Relaxed structures: P63/mcm Ti5Si3(10-10) on Pm-3m YAg(110)

1 cell of Ti5Si3(10-10) on 2 of YAg(110), with [0001] along [1-10]; the film is strained by +0.0% and −3.0% in the plane and +1.3% along its normal. The learned potential PET-MAD placed the film on the substrate, for up to three pairs of terminations. DFT then relaxed up to 6 Å on each side of the interface, with the rest of the substrate held and the rest of the film rigid, and the same atoms of each slab alone.

The interface (10 Ag, 12 Si, 20 Ti and 10 Y atoms), relaxed in r2SCAN+rVV10:
52
Lattice="0 5.1053 0 -7.22 0 0 0 0 38.4" pbc="T T F"
Y -7.219 5.102 7.328
Y -3.609 5.102 7.328
Ag -5.416 2.549 7.544
Ag -1.806 2.549 7.544
Ag -5.414 5.102 9.801
Ag -1.804 5.102 9.801
Y -3.611 2.548 9.909
Y -0.001 2.548 9.909
Y -3.61 0 12.441
Y 0 0 12.441
Ag -5.415 2.553 12.441
Ag -1.805 2.553 12.441
Ag -5.52 0.007 14.783
Ag -1.666 0.005 14.912
Y -3.524 2.559 14.906
Y -7.111 2.56 15.186
Y -3.779 0.012 17.202
Ag -2.054 2.569 17.58
Y -0.285 0.014 17.657
Ag -5.084 2.566 18.026
Ti -0.014 2.572 19.765
Ti -5.31 0.021 19.852
Ti -2.687 1.284 20.091
Ti -2.688 3.864 20.093
Si -0.47 0.02 20.556
Si -4.856 2.574 20.645
Si -4.027 0.023 22.027
Si -1.292 2.575 21.975
Ti -6.275 1.296 22.393
Ti -6.274 3.853 22.394
Ti -1.719 0.022 22.906
Ti -3.579 2.575 22.959
Si -7.036 0.024 24.55
Ti -0.934 2.576 24.539
Ti -4.396 0.021 24.552
Si -5.521 2.573 24.55
Ti -1.743 0.027 26.198
Ti -3.596 2.57 26.198
Ti -6.28 1.299 26.689
Ti -6.279 3.852 26.687
Si -4.078 0.021 27.107
Si -1.262 2.579 27.109
Si -0.454 0.02 28.483
Si -4.888 2.575 28.482
Ti -2.67 1.297 28.91
Ti -2.671 3.85 28.911
Ti -5.344 0.021 29.452
Ti -7.215 2.573 29.454
Ti -0.822 0.024 30.931
Ti -4.524 2.575 30.932
Si -3.422 0.022 31.078
Si -1.92 2.577 31.077

The slab of Pm-3m YAg(110) alone (10 Ag and 10 Y atoms), relaxed in r2SCAN+rVV10:
20
Lattice="0 5.1053 0 -7.22 0 0 0 0 24" pbc="T T F"
Y -7.219 5.102 6.886
Y -3.609 5.102 6.886
Ag -5.416 2.549 7.102
Ag -1.806 2.549 7.102
Ag -5.414 5.102 9.359
Ag -1.804 5.102 9.359
Y -3.611 2.548 9.466
Y -0.001 2.548 9.466
Y -3.61 0 11.999
Y 0 0 11.999
Ag -5.415 2.553 11.999
Ag -1.805 2.553 11.999
Y -3.611 2.552 14.486
Y -0.001 2.552 14.486
Ag -5.415 5.104 14.62
Ag -1.806 5.104 14.62
Ag -5.414 2.554 16.857
Ag -1.804 2.554 16.857
Y -7.218 0 17.095
Y -3.608 0 17.095

The strained slab of P63/mcm Ti5Si3(10-10) alone (12 Si and 20 Ti atoms), relaxed in r2SCAN+rVV10:
32
Lattice="0 5.1053 0 -7.22 0 0 0 0 25.6" pbc="T T F"
Ti -5.245 0.032 7.157
Ti -0.06 2.584 7.158
Ti -2.653 1.308 7.558
Ti -2.652 3.86 7.557
Si -0.439 0.031 7.896
Si -4.866 2.585 7.897
Si -4.035 0.031 9.383
Si -1.27 2.585 9.384
Ti -6.262 1.308 9.722
Ti -6.263 3.86 9.724
Ti -1.718 0.032 10.279
Ti -3.587 2.584 10.279
Si -7.017 0.034 11.896
Ti -4.399 0.03 11.901
Si -5.508 2.582 11.897
Ti -0.906 2.585 11.902
Ti -1.726 0.036 13.546
Ti -3.579 2.579 13.546
Ti -6.264 1.308 14.037
Ti -6.262 3.861 14.035
Si -4.062 0.03 14.455
Si -1.245 2.588 14.457
Si -0.438 0.029 15.831
Si -4.871 2.584 15.83
Ti -2.654 1.306 16.258
Ti -2.655 3.86 16.259
Ti -5.328 0.03 16.8
Ti -7.199 2.582 16.802
Ti -0.805 0.033 18.279
Ti -4.507 2.584 18.28
Si -3.405 0.031 18.426
Si -1.903 2.586 18.425

The interface (10 Ag, 12 Si, 20 Ti and 10 Y atoms), relaxed in r2SCAN+rVV10:
52
Lattice="0 5.1053 0 -7.22 0 0 0 0 38.4" pbc="T T F"
Y -7.219 5.102 7.217
Y -3.609 5.102 7.217
Ag -5.416 2.549 7.434
Ag -1.806 2.549 7.434
Ag -5.414 5.102 9.69
Ag -1.804 5.102 9.69
Y -3.611 2.548 9.798
Y -0.001 2.548 9.798
Y -3.61 0 12.331
Y 0 0 12.331
Ag -5.415 2.553 12.331
Ag -1.805 2.553 12.331
Ag -1.94 0.003 14.751
Y -7.162 2.554 14.767
Ag -5.182 0.005 14.921
Y -3.528 2.555 15.001
Y -0.082 0.001 17.082
Ag -5.616 2.551 17.36
Ag -1.466 2.555 17.698
Y -3.721 5.104 17.746
Si -4.201 2.548 19.567
Si -1.45 5.099 19.589
Ti -6.402 1.251 19.963
Ti -6.403 3.842 19.958
Ti -1.887 2.546 20.474
Ti -3.718 5.099 20.785
Si -7.218 2.549 22.115
Ti -4.59 2.545 22.149
Ti -1.133 5.1 22.145
Si -5.759 5.096 22.156
Ti -1.975 2.547 23.732
Ti -3.832 5.099 23.805
Ti -6.517 1.27 24.291
Ti -6.518 3.823 24.294
Si -4.306 2.547 24.697
Si -1.499 5.101 24.698
Si -0.696 2.544 26.099
Si -5.109 5.1 26.098
Ti -2.902 1.27 26.5
Ti -2.904 3.823 26.496
Ti -5.585 2.544 27.001
Ti -0.218 5.095 27.001
Ti -0.976 2.545 28.614
Ti -4.828 5.099 28.613
Si -3.666 2.551 28.655
Si -2.139 5.098 28.655
Ti -0.236 0.005 30.342
Ti -5.567 2.555 30.342
Ti -2.902 1.275 30.802
Ti -2.907 3.828 30.809
Si -5.088 0.006 31.186
Si -0.721 2.559 31.189

The strained slab of P63/mcm Ti5Si3(10-10) alone (12 Si and 20 Ti atoms), relaxed in r2SCAN+rVV10:
32
Lattice="0 5.1053 0 -7.22 0 0 0 0 25.6" pbc="T T F"
Si -4.313 2.546 6.993
Si -1.48 5.1 6.993
Ti -6.506 1.269 7.365
Ti -6.507 3.823 7.363
Ti -1.97 2.546 7.889
Ti -3.822 5.099 7.888
Si -0.051 2.547 9.517
Si -5.74 5.096 9.517
Ti -4.604 2.544 9.565
Ti -1.187 5.098 9.565
Ti -1.961 2.546 11.191
Ti -3.829 5.097 11.19
Ti -6.505 1.269 11.673
Ti -6.506 3.821 11.675
Si -4.299 2.545 12.1
Si -1.492 5.1 12.102
Si -0.689 2.542 13.502
Si -5.101 5.099 13.502
Ti -2.895 1.268 13.903
Ti -2.897 3.821 13.899
Ti -5.578 2.543 14.404
Ti -0.211 5.094 14.405
Ti -0.969 2.544 16.018
Ti -4.821 5.097 16.016
Si -3.659 2.55 16.059
Si -2.132 5.096 16.058
Ti -0.229 0.003 17.745
Ti -5.56 2.553 17.745
Ti -2.895 1.273 18.206
Ti -2.9 3.826 18.213
Si -5.081 0.004 18.59
Si -0.714 2.557 18.593

The interface (10 Ag, 12 Si, 20 Ti and 10 Y atoms), relaxed in r2SCAN+rVV10:
52
Lattice="0 5.1053 0 -7.22 0 0 0 0 38.4" pbc="T T F"
Y -7.219 5.102 7.367
Y -3.609 5.102 7.367
Ag -5.416 2.549 7.583
Ag -1.806 2.549 7.583
Ag -5.414 5.102 9.84
Ag -1.804 5.102 9.84
Y -3.611 2.548 9.948
Y -0.001 2.548 9.948
Y -3.61 0 12.48
Y 0 0 12.48
Ag -5.415 2.553 12.48
Ag -1.805 2.553 12.48
Ag -5.495 0.032 14.915
Y -3.608 2.567 14.914
Ag -1.69 0.092 14.989
Y -7.165 2.609 15.119
Ag -1.84 2.493 17.381
Y -3.578 5.028 17.366
Y -7.162 0.11 17.741
Ag -5.535 2.639 18.167
Si -2.064 0.408 19.748
Si -3.534 2.862 19.682
Ti -0.887 2.923 19.918
Ti -4.778 0.321 19.99
Ti -0.149 0.365 21.445
Ti -5.519 2.911 21.408
Ti -2.842 1.637 21.915
Ti -2.848 4.189 21.905
Si -5.042 0.365 22.434
Si -0.63 2.918 22.4
Si -1.445 0.36 23.755
Si -4.247 2.91 23.754
Ti -6.459 1.639 24.199
Ti -6.454 4.191 24.198
Ti -3.767 0.357 24.703
Ti -1.915 2.915 24.685
Si -5.704 0.363 26.333
Ti -1.124 0.374 26.334
Si -7.207 2.917 26.333
Ti -4.566 2.902 26.334
Ti -3.776 0.36 27.938
Ti -1.914 2.919 27.94
Ti -6.455 1.639 28.499
Ti -6.456 4.192 28.504
Si -1.461 0.369 28.846
Si -4.231 2.914 28.845
Si -5.053 0.366 30.347
Si -0.635 2.913 30.351
Ti -2.846 1.641 30.642
Ti -2.845 4.19 30.635
Ti -0.228 0.363 31.065
Ti -5.46 2.917 31.066

The strained slab of P63/mcm Ti5Si3(10-10) alone (12 Si and 20 Ti atoms), relaxed in r2SCAN+rVV10:
32
Lattice="0 5.1053 0 -7.22 0 0 0 0 25.6" pbc="T T F"
Si -2.098 0.381 7.146
Si -3.585 2.942 7.146
Ti -4.697 0.387 7.297
Ti -0.987 2.937 7.297
Ti -0.163 0.384 8.795
Ti -5.519 2.938 8.795
Ti -2.842 1.661 9.314
Ti -2.841 4.214 9.318
Si -5.057 0.386 9.759
Si -0.625 2.936 9.759
Si -1.436 0.388 11.129
Si -4.246 2.936 11.129
Ti -6.452 4.214 11.549
Ti -6.451 1.662 11.551
Ti -3.761 0.384 12.059
Ti -1.921 2.94 12.059
Si -5.699 0.386 13.691
Ti -1.12 0.396 13.693
Si -7.203 2.94 13.692
Ti -4.561 2.925 13.692
Ti -3.772 0.383 15.296
Ti -1.909 2.941 15.298
Ti -6.451 1.661 15.857
Ti -6.451 4.214 15.862
Si -1.456 0.391 16.204
Si -4.226 2.937 16.203
Si -5.048 0.388 17.706
Si -0.63 2.936 17.71
Ti -2.841 1.663 18
Ti -2.841 4.213 17.994
Ti -0.224 0.385 18.424
Ti -5.456 2.94 18.424
